Relaxed structures from a DFT study of Si on Ta's site paired with one Ta vacancy in Ta2Si (I4/mcm)

They can include metastable forms and reference structures, such as a clean host or a free molecule. Learned potentials proposed many of the starting structures, and made any amorphous part.

A periodic cell (Si33Ta62), relaxed in r2SCAN:
95
Lattice="0 12.332 0 -12.332 0 0 -6.166 6.166 10.1026" pbc="T T T"
Si -3.1 3.061 1.236
Si -3.067 9.273 1.236
Si -12.355 12.316 1.236
Si -6.144 12.35 1.236
Si -9.245 3.082 1.265
Si -12.335 6.172 1.265
Si -6.164 6.162 1.265
Si -9.254 9.252 1.265
Ta -4.075 11.342 2.441
Ta -2.091 13.325 2.441
Ta -11.32 2.076 2.523
Ta -5.149 2.067 2.467
Ta -13.34 4.097 2.522
Ta -7.161 4.079 2.541
Ta -10.255 5.162 2.537
Ta -4.074 5.163 2.524
Ta -8.243 7.173 2.536
Ta -2.092 7.171 2.524
Ta -5.159 8.238 2.522
Ta -11.338 8.256 2.541
Ta -13.35 10.268 2.467
Ta -7.179 10.258 2.523
Ta -10.252 11.341 2.524
Ta -8.246 13.325 2.524
Si -9.249 3.084 3.794
Si -3.085 3.075 3.767
Si -12.333 6.168 3.794
Si -6.166 6.167 3.794
Si -9.25 9.25 3.794
Si -3.081 9.259 3.767
Si -12.341 12.331 3.767
Si -6.158 12.335 3.767
Ta -5.159 4.091 5.049
Ta -14.407 5.159 5.049
Ta -4.091 7.175 5.049
Ta -13.339 8.244 5.049
Ta -11.325 10.257 5.049
Ta -5.16 10.257 5.029
Ta -14.407 11.325 5.027
Ta -8.241 11.325 5.049
Ta -10.257 13.341 5.049
Ta -4.091 13.341 5.027
Ta -13.338 14.41 5.029
Ta -7.173 14.41 5.049
Ta -11.326 4.091 5.069
Ta -8.241 5.159 5.072
Ta -10.257 7.176 5.072
Ta -7.172 8.244 5.069
Si -12.324 6.17 6.331
Si -6.175 6.165 6.331
Si -9.251 9.241 6.331
Si -15.415 9.25 6.304
Si -12.332 12.332 6.304
Si -6.167 12.334 6.304
Si -15.416 15.416 6.304
Si -9.247 15.425 6.331
Ta -16.418 5.175 7.574
Ta -14.412 7.159 7.574
Ta -11.315 8.233 7.632
Ta -5.154 8.242 7.576
Ta -13.327 10.245 7.557
Ta -7.174 10.263 7.576
Ta -16.421 11.328 7.562
Ta -10.241 11.33 7.574
Ta -14.409 13.339 7.562
Ta -8.258 13.337 7.574
Ta -11.325 14.403 7.576
Ta -5.171 14.422 7.557
Ta -13.345 16.424 7.576
Ta -7.184 16.434 7.631
Ta -10.241 5.176 7.657
Ta -8.257 7.159 7.657
Si -15.411 9.248 8.834
Si -12.33 12.328 8.834
Si -6.169 12.338 8.834
Si -15.42 15.418 8.834
Si -12.31 6.184 8.862
Si -6.189 6.15 8.862
Si -9.266 9.227 8.862
Si -9.233 15.439 8.862
Si -9.249 6.168 10.1
Ta -16.43 7.163 10.101
Ta -13.353 8.254 10.101
Ta -7.13 8.286 10.101
Ta -17.475 10.274 10.1
Ta -11.336 10.271 10.1
Ta -14.411 11.329 10.101
Ta -8.254 11.318 10.101
Ta -16.419 13.337 10.101
Ta -10.245 13.348 10.101
Ta -13.355 14.393 10.101
Ta -7.163 14.395 10.101
Ta -17.477 16.412 10.101
Ta -11.369 16.38 10.101
Ta -14.401 17.504 10.101

A periodic cell (Si33Ta62), relaxed in r2SCAN:
95
Lattice="0 12.332 0 -12.332 0 0 -6.166 6.166 10.1026" pbc="T T T"
Si -3.179 9.263 1.227
Si -6.199 12.234 1.244
Si -9.227 3.085 1.256
Si -3.05 3.085 1.26
Si -12.33 6.182 1.256
Si -6.162 6.166 1.256
Si -9.227 9.254 1.257
Si -12.342 12.327 1.26
Ta -5.131 2.016 2.407
Ta -11.326 2.082 2.519
Ta -13.331 4.107 2.538
Ta -7.146 4.069 2.538
Ta -10.253 5.166 2.53
Ta -4.079 5.174 2.52
Ta -8.235 7.182 2.508
Ta -2.061 7.192 2.53
Ta -11.318 8.248 2.52
Ta -5.177 8.237 2.526
Ta -13.349 10.232 2.498
Ta -7.183 10.243 2.547
Ta -10.26 11.321 2.525
Ta -4.111 11.332 2.473
Ta -8.256 13.344 2.532
Ta -2.107 13.332 2.506
Si -9.255 3.092 3.791
Si -3.1 3.086 3.769
Si -12.326 6.182 3.796
Si -6.175 6.169 3.788
Si -9.258 9.242 3.798
Si -3.091 9.265 3.771
Si -12.343 12.324 3.779
Si -6.178 12.348 3.769
Ta -5.164 4.091 5.032
Ta -4.099 7.183 5.039
Ta -5.16 10.275 5.033
Ta -14.418 11.332 5.041
Ta -8.252 11.332 5.048
Ta -4.098 13.346 5.016
Ta -13.345 14.409 5.026
Ta -7.172 14.424 5.04
Ta -11.326 4.109 5.066
Ta -14.418 5.166 5.051
Ta -8.252 5.166 5.058
Ta -10.264 7.18 5.082
Ta -7.179 8.243 5.073
Ta -13.338 8.258 5.059
Ta -11.33 10.257 5.066
Ta -10.265 13.349 5.06
Si -12.343 6.182 6.329
Si -6.177 6.158 6.32
Si -15.421 9.258 6.308
Si -9.266 9.252 6.329
Si -12.342 12.335 6.311
Si -6.16 12.348 6.303
Si -15.424 15.408 6.301
Si -9.257 15.431 6.328
Ta -16.426 5.155 7.574
Ta -10.277 5.166 7.626
Ta -14.422 7.178 7.567
Ta -8.273 7.166 7.592
Ta -5.16 8.248 7.58
Ta -13.312 10.235 7.561
Ta -7.164 10.273 7.561
Ta -16.419 11.332 7.569
Ta -10.245 11.34 7.579
Ta -14.401 13.348 7.591
Ta -8.227 13.358 7.569
Ta -11.343 14.403 7.573
Ta -5.152 14.414 7.579
Ta -13.349 16.409 7.552
Ta -7.183 16.398 7.601
Ta -11.297 8.182 7.692
Si -6.176 6.161 8.838
Si -15.393 9.251 8.844
Si -9.216 9.252 8.838
Si -12.328 12.332 8.843
Si -6.164 12.348 8.843
Si -15.393 15.42 8.842
Si -12.366 6.068 8.855
Si -9.345 15.429 8.872
Si -10.096 7.025 10.095
Ta -16.431 7.176 10.101
Ta -13.311 8.194 10.101
Ta -7.125 8.254 10.101
Ta -11.32 10.238 10.101
Ta -17.47 10.271 10.101
Ta -14.401 11.33 10.101
Ta -8.237 11.317 10.101
Ta -16.409 13.344 10.101
Ta -10.23 13.275 10.101
Ta -7.215 14.434 10.101
Ta -13.224 14.502 10.101
Ta -17.49 16.406 10.101
Ta -14.471 17.521 10.101
Ta -8.245 17.503 10.101

A periodic cell (Si33Ta62), relaxed in r2SCAN:
95
Lattice="0 12.332 0 -12.332 0 0 -6.166 6.166 10.1026" pbc="T T T"
Ta -10.265 1.004 0.001
Ta -0.947 2.104 0.028
Ta -11.305 4.102 0.001
Ta -5.147 4.089 0.002
Ta -2.083 5.158 0.004
Ta -4.059 7.186 0.017
Ta -1.023 8.235 0
Ta -5.185 10.215 0.02
Ta -11.335 10.255 0.001
Ta -8.245 11.351 0.013
Si -9.232 3.074 1.266
Si -3.061 3.061 1.255
Si -12.342 6.17 1.268
Si -6.16 6.162 1.262
Si -9.243 9.253 1.262
Si -3.108 9.352 1.293
Si -12.358 12.331 1.263
Si -6.093 12.279 1.286
Ta -5.168 2.111 2.429
Ta -11.336 2.079 2.518
Ta -13.342 4.099 2.537
Ta -7.157 4.084 2.545
Ta -10.259 5.159 2.535
Ta -4.066 5.168 2.524
Ta -8.245 7.17 2.535
Ta -2.098 7.216 2.527
Ta -11.314 8.239 2.526
Ta -5.166 8.229 2.525
Ta -13.287 10.23 2.514
Ta -7.179 10.246 2.535
Ta -10.267 11.336 2.528
Ta -2.216 13.226 2.478
Ta -8.218 13.304 2.522
Si -6.062 12.32 3.728
Si -9.256 3.074 3.784
Si -3.1 3.064 3.767
Si -12.342 6.175 3.791
Si -6.163 6.176 3.792
Si -9.25 9.253 3.797
Si -3.096 9.341 3.757
Si -12.367 12.332 3.776
Ta -5.169 4.086 5.035
Ta -14.421 5.156 5.045
Ta -4.073 7.186 5.037
Ta -5.148 10.271 5.021
Ta -8.236 11.356 5.029
Ta -10.266 13.339 5.048
Ta -4.09 13.344 5.036
Ta -13.356 14.404 5.015
Ta -7.185 14.398 5.031
Ta -11.333 4.094 5.066
Ta -8.25 5.167 5.053
Ta -10.266 7.181 5.082
Ta -13.348 8.239 5.059
Ta -7.163 8.262 5.078
Ta -11.337 10.257 5.059
Ta -14.416 11.342 5.059
Si -12.346 6.174 6.325
Si -6.169 6.17 6.314
Si -15.414 9.251 6.305
Si -9.258 9.266 6.321
Si -12.334 12.342 6.314
Si -6.166 12.341 6.294
Si -15.424 15.411 6.302
Si -9.256 15.426 6.318
Ta -16.433 5.155 7.574
Ta -10.276 5.169 7.603
Ta -14.434 7.159 7.574
Ta -8.255 7.189 7.598
Ta -5.154 8.254 7.572
Ta -13.313 10.236 7.555
Ta -7.168 10.269 7.56
Ta -16.428 11.321 7.562
Ta -10.243 11.334 7.585
Ta -14.411 13.338 7.577
Ta -8.247 13.344 7.571
Ta -11.33 14.408 7.588
Ta -5.163 14.412 7.566
Ta -13.357 16.413 7.568
Ta -7.176 16.426 7.591
Ta -11.281 8.197 7.68
Si -12.358 6.13 8.841
Si -6.175 6.179 8.839
Si -15.401 9.248 8.84
Si -12.32 12.322 8.845
Si -6.169 12.334 8.837
Si -15.422 15.422 8.842
Si -9.254 15.423 8.849
Si -9.214 9.244 8.856
Si -10.218 6.93 10.097
Ta -13.326 8.216 10.098
Ta -14.404 11.326 10.1
Ta -16.421 13.336 10.1
Ta -13.337 14.403 10.088
Ta -8.26 17.528 10.09

A periodic cell (Si33Ta62), relaxed in r2SCAN:
95
Lattice="0 12.332 0 -12.332 0 0 -6.166 6.166 10.1026" pbc="T T T"
Ta -10.246 1.007 0.004
Ta -0.984 2.114 0.029
Ta -11.313 4.095 0.003
Ta -2.067 5.147 0.006
Ta -8.24 5.157 0.024
Ta -10.256 7.172 0.005
Ta -4.091 7.162 0.004
Ta -7.179 8.229 0.003
Ta -1.008 8.242 0.005
Ta -5.198 10.232 0.029
Ta -11.326 10.256 0.005
Ta -8.231 11.315 0.006
Ta -2.101 11.349 0.026
Si -3.165 3.05 1.277
Si -9.23 3.082 1.267
Si -6.165 6.147 1.267
Si -12.332 6.158 1.274
Si -9.241 9.249 1.274
Si -3.089 9.247 1.271
Si -12.331 12.338 1.271
Si -6.133 12.413 1.277
Ta -11.327 2.09 2.529
Ta -7.053 3.969 2.522
Ta -13.373 4.078 2.535
Ta -10.248 5.156 2.537
Ta -4.061 5.2 2.514
Ta -8.239 7.165 2.537
Ta -2.071 7.182 2.537
Ta -11.319 8.235 2.537
Ta -5.174 8.244 2.529
Ta -13.335 10.251 2.531
Ta -7.162 10.29 2.535
Ta -10.266 11.32 2.537
Ta -4.089 11.302 2.522
Ta -8.284 13.309 2.514
Ta -2.054 13.338 2.522
Si -3.19 3.061 3.737
Si -6.144 12.438 3.737
Si -9.229 3.077 3.784
Si -6.161 6.146 3.784
Si -12.328 6.162 3.796
Si -9.245 9.244 3.796
Si -3.087 9.255 3.796
Si -12.339 12.335 3.796
Ta -14.404 5.149 5.046
Ta -8.238 5.155 5.027
Ta -5.186 10.273 5.02
Ta -8.233 11.321 5.046
Ta -4.107 13.356 5.019
Ta -13.357 14.434 5.02
Ta -11.321 4.087 5.059
Ta -5.175 4.089 5.06
Ta -10.261 7.177 5.094
Ta -4.096 7.165 5.056
Ta -13.337 8.244 5.071
Ta -7.171 8.237 5.059
Ta -11.328 10.253 5.071
Ta -14.428 11.344 5.073
Ta -10.248 13.344 5.056
Ta -7.173 14.423 5.06
Si -12.341 6.167 6.328
Si -6.189 6.166 6.323
Si -15.434 9.248 6.312
Si -9.25 9.257 6.328
Si -6.168 12.34 6.3
Si -12.332 12.35 6.312
Si -15.424 15.416 6.3
Si -9.25 15.437 6.323
Ta -16.437 5.158 7.578
Ta -10.273 5.174 7.618
Ta -14.423 7.164 7.593
Ta -8.258 7.19 7.618
Ta -5.166 8.247 7.584
Ta -13.328 10.245 7.552
Ta -7.161 10.268 7.568
Ta -16.425 11.332 7.565
Ta -10.248 11.339 7.593
Ta -14.416 13.341 7.565
Ta -8.242 13.353 7.578
Ta -11.331 14.414 7.584
Ta -5.156 14.404 7.571
Ta -13.352 16.409 7.568
Ta -7.182 16.431 7.61
Ta -11.284 8.2 7.664
Si -15.414 9.262 8.839
Si -12.345 12.331 8.839
Si -6.165 12.335 8.842
Si -15.419 15.413 8.842
Si -12.351 6.137 8.851
Si -6.173 6.18 8.858
Si -9.221 9.268 8.851
Si -9.263 15.421 8.858
Si -10.109 7.026 9.922
Ta -13.363 8.247 10.081
Ta -11.331 10.28 10.081

A periodic cell (Si33Ta62), relaxed in r2SCAN:
95
Lattice="0 12.332 0 -12.332 0 0 -6.166 6.166 10.1026" pbc="T T T"
Si -3.895 0.927 -0.001
Ta -10.244 1.009 -0.001
Ta -7.068 2.167 0
Ta -8.304 5.189 -0.001
Ta -10.27 7.178 -0.001
Ta -4.087 7.18 -0.001
Ta -7.164 8.2 -0.001
Ta -1.013 8.244 -0.001
Ta -5.192 10.207 -0.001
Ta -11.325 10.263 -0.001
Ta -8.233 11.334 -0.001
Ta -2.104 11.346 -0.001
Si -3.107 3.11 1.243
Si -6.163 6.076 1.229
Si -9.217 3.089 1.257
Si -12.342 6.165 1.264
Si -9.245 9.252 1.257
Si -3.091 9.251 1.262
Si -12.336 12.345 1.254
Si -6.161 12.319 1.253
Ta -5.128 2.032 2.462
Ta -11.315 2.081 2.516
Ta -13.326 4.084 2.534
Ta -7.146 4.058 2.543
Ta -4.112 5.134 2.473
Ta -10.25 5.164 2.529
Ta -8.238 7.184 2.531
Ta -2.097 7.16 2.541
Ta -11.327 8.245 2.527
Ta -5.189 8.236 2.503
Ta -13.342 10.262 2.517
Ta -7.187 10.258 2.537
Ta -10.264 11.325 2.528
Ta -4.098 11.348 2.493
Ta -8.243 13.335 2.5
Ta -2.076 13.357 2.498
Si -9.25 3.078 3.789
Si -3.082 3.09 3.769
Si -12.329 6.171 3.793
Si -6.167 6.169 3.775
Si -9.258 9.251 3.798
Si -3.096 9.263 3.778
Si -12.339 12.337 3.788
Si -6.176 12.342 3.78
Ta -5.154 4.099 5.032
Ta -14.415 5.168 5.042
Ta -8.247 5.164 5.043
Ta -4.096 7.179 5.037
Ta -13.341 8.25 5.05
Ta -5.161 10.264 5.038
Ta -4.096 13.348 5.021
Ta -13.335 14.415 5.043
Ta -11.327 4.098 5.063
Ta -10.261 7.182 5.08
Ta -7.169 8.249 5.057
Ta -11.32 10.265 5.068
Ta -14.413 11.33 5.058
Ta -8.249 11.334 5.059
Ta -10.263 13.345 5.063
Ta -7.175 14.416 5.051
Si -12.342 6.176 6.321
Si -6.172 6.171 6.313
Si -15.416 9.244 6.311
Si -9.248 9.256 6.331
Si -12.333 12.335 6.325
Si -6.163 12.337 6.308
Si -15.424 15.417 6.302
Si -9.262 15.429 6.323
Ta -16.43 5.159 7.573
Ta -10.263 5.182 7.608
Ta -14.408 7.169 7.601
Ta -8.242 7.191 7.602
Ta -11.293 8.198 7.639
Ta -5.148 8.247 7.584
Ta -13.312 10.224 7.558
Ta -7.16 10.25 7.567
Ta -16.416 11.33 7.571
Ta -10.278 11.301 7.627
Ta -8.263 13.327 7.559
Ta -14.404 13.35 7.57
Ta -11.355 14.402 7.597
Ta -5.161 14.411 7.574
Ta -13.353 16.424 7.564
Ta -7.176 16.429 7.584
Si -12.327 6.153 8.848
Si -6.17 6.179 8.847
Si -15.383 9.255 8.844
Si -6.176 12.331 8.837
Si -15.41 15.419 8.844
Si -9.257 15.417 8.839
Si -9.273 9.276 8.857
Si -12.329 12.242 8.872
Ta -7.158 8.284 10.101
Ta -17.475 10.255 10.102
Ta -8.247 11.326 10.102

A periodic cell (Si33Ta62), relaxed in r2SCAN:
95
Lattice="0 12.332 0 -12.332 0 0 -6.166 6.166 10.1026" pbc="T T T"
Ta -0.966 2.083 0
Ta -11.315 4.102 0
Ta -5.127 4.084 0.035
Ta -8.235 5.174 0.016
Ta -10.26 7.166 0
Ta -1.022 8.235 0.021
Ta -11.329 10.25 -0.001
Ta -2.103 11.333 -0.001
Si -3.781 1.003 0.116
Si -6.167 12.314 1.245
Si -9.236 3.086 1.26
Si -3.051 3.23 1.32
Si -6.081 6.134 1.294
Si -12.35 6.167 1.267
Si -9.255 9.235 1.268
Si -3.101 9.231 1.26
Si -12.347 12.327 1.263
Ta -5.107 2.04 2.417
Ta -11.317 2.069 2.518
Ta -13.263 4.08 2.543
Ta -7.167 4.063 2.541
Ta -10.258 5.176 2.535
Ta -8.213 7.146 2.53
Ta -2.192 7.066 2.526
Ta -11.336 8.239 2.525
Ta -5.202 8.3 2.518
Ta -13.354 10.247 2.513
Ta -7.197 10.266 2.534
Ta -10.271 11.316 2.529
Ta -4.091 11.342 2.481
Ta -8.255 13.327 2.518
Ta -2.105 13.385 2.492
Si -9.253 3.087 3.789
Si -3.093 3.173 3.753
Si -12.351 6.176 3.794
Si -6.087 6.155 3.755
Si -9.262 9.234 3.79
Si -3.098 9.242 3.774
Si -12.356 12.328 3.778
Si -6.167 12.354 3.768
Ta -5.149 4.108 5.012
Ta -8.249 5.19 5.032
Ta -13.354 8.239 5.038
Ta -5.168 10.261 5.026
Ta -14.421 11.324 5.046
Ta -8.248 11.33 5.049
Ta -4.075 13.357 4.997
Ta -13.35 14.396 5.039
Ta -7.159 14.434 5.046
Ta -11.338 4.096 5.062
Ta -14.417 5.177 5.061
Ta -10.273 7.18 5.077
Ta -4.092 7.175 5.056
Ta -7.193 8.236 5.061
Ta -11.334 10.249 5.061
Ta -10.265 13.344 5.053
Si -12.343 6.183 6.328
Si -6.184 6.169 6.307
Si -15.419 9.246 6.309
Si -9.262 9.252 6.327
Si -12.338 12.325 6.313
Si -6.154 12.345 6.292
Si -15.423 15.408 6.294
Si -9.257 15.439 6.312
Ta -16.445 5.143 7.565
Ta -10.272 5.174 7.612
Ta -14.427 7.159 7.59
Ta -8.266 7.172 7.607
Ta -5.163 8.246 7.574
Ta -13.32 10.227 7.567
Ta -7.161 10.271 7.561
Ta -16.423 11.327 7.563
Ta -10.256 11.327 7.582
Ta -14.419 13.328 7.566
Ta -8.241 13.348 7.555
Ta -11.337 14.402 7.584
Ta -5.16 14.412 7.562
Ta -13.356 16.417 7.56
Ta -7.178 16.422 7.574
Ta -11.281 8.201 7.682
Si -6.176 6.162 8.839
Si -15.411 9.26 8.841
Si -9.205 9.269 8.85
Si -12.336 12.31 8.847
Si -6.165 12.345 8.831
Si -15.424 15.411 8.835
Si -9.254 15.415 8.84
Si -12.331 6.138 8.853
Ta -16.424 7.169 10.097
Ta -13.335 8.245 10.079
Ta -8.236 11.344 10.087
Ta -10.25 13.328 10.091
Ta -13.366 14.372 10.1
Ta -11.366 16.355 10.101
Ta -14.418 17.489 10.099

A periodic cell (Si33Ta62), relaxed in r2SCAN:
95
Lattice="0 12.332 0 -12.332 0 0 -6.166 6.166 10.1026" pbc="T T T"
Ta -0.951 2.102 0.018
Ta -11.315 4.113 0
Ta -2.061 5.124 0.014
Ta -8.245 5.164 0.002
Ta -4.082 7.14 0.041
Ta -1.025 8.248 0.014
Ta -5.219 10.195 0.009
Ta -5.082 4.03 0.062
Si -3.584 1.373 0.363
Si -6.132 12.365 1.243
Si -9.246 3.083 1.261
Si -6.132 6.133 1.279
Si -12.342 6.176 1.266
Si -9.248 9.249 1.261
Si -3.108 9.249 1.261
Si -12.342 12.322 1.257
Si -3.584 4.793 2.159
Ta -11.315 2.054 2.523
Ta -5.082 2.136 2.46
Ta -13.283 4.064 2.505
Ta -10.256 5.17 2.534
Ta -2.144 7.123 2.529
Ta -8.238 7.164 2.528
Ta -11.329 8.246 2.525
Ta -5.219 8.304 2.514
Ta -13.357 10.25 2.509
Ta -7.192 10.294 2.532
Ta -10.263 11.325 2.528
Ta -4.082 11.358 2.481
Ta -8.245 13.335 2.52
Ta -2.061 13.374 2.509
Ta -7.192 4.078 2.551
Si -9.255 3.082 3.795
Si -3.015 3.053 3.753
Si -12.35 6.166 3.78
Si -6.145 6.176 3.768
Si -9.255 9.245 3.792
Si -3.105 9.25 3.771
Si -12.34 12.317 3.79
Si -6.155 12.384 3.763
Ta -5.115 4.126 4.958
Ta -14.44 5.167 5.015
Ta -8.269 5.189 5.043
Ta -4.115 7.167 5.027
Ta -13.355 8.242 5.041
Ta -5.173 10.275 5.021
Ta -8.242 11.338 5.049
Ta -4.079 13.337 5.028
Ta -11.337 4.095 5.058
Ta -10.284 7.19 5.075
Ta -7.192 8.242 5.069
Ta -11.322 10.243 5.068
Ta -14.412 11.315 5.055
Ta -10.258 13.341 5.066
Ta -13.313 14.388 5.069
Ta -7.151 14.452 5.059
Si -12.361 6.177 6.317
Si -6.195 6.156 6.308
Si -15.429 9.232 6.305
Si -9.254 9.257 6.336
Si -12.328 12.31 6.327
Si -6.162 12.354 6.299
Si -15.42 15.408 6.289
Si -9.263 15.432 6.321
Ta -16.45 5.142 7.55
Ta -10.281 5.165 7.599
Ta -14.435 7.143 7.583
Ta -8.274 7.165 7.61
Ta -5.171 8.238 7.568
Ta -13.317 10.212 7.566
Ta -7.147 10.276 7.557
Ta -16.424 11.323 7.559
Ta -10.245 11.327 7.597
Ta -14.409 13.326 7.577
Ta -8.246 13.349 7.571
Ta -11.339 14.389 7.604
Ta -5.156 14.421 7.557
Ta -13.358 16.422 7.556
Ta -7.189 16.422 7.584
Ta -11.281 8.206 7.667
Si -6.184 6.166 8.846
Si -15.421 9.25 8.831
Si -6.174 12.347 8.835
Si -15.421 15.419 8.834
Si -12.311 6.156 8.857
Si -9.181 9.28 8.873
Si -12.321 12.28 8.863
Si -9.271 15.415 8.854
Ta -16.422 7.162 10.092
Ta -13.359 8.254 10.074
Ta -16.429 13.339 10.098
Ta -13.358 14.37 10.093
Ta -17.495 16.418 10.1
Ta -14.404 17.501 10.098
Ta -8.31 17.541 10.097
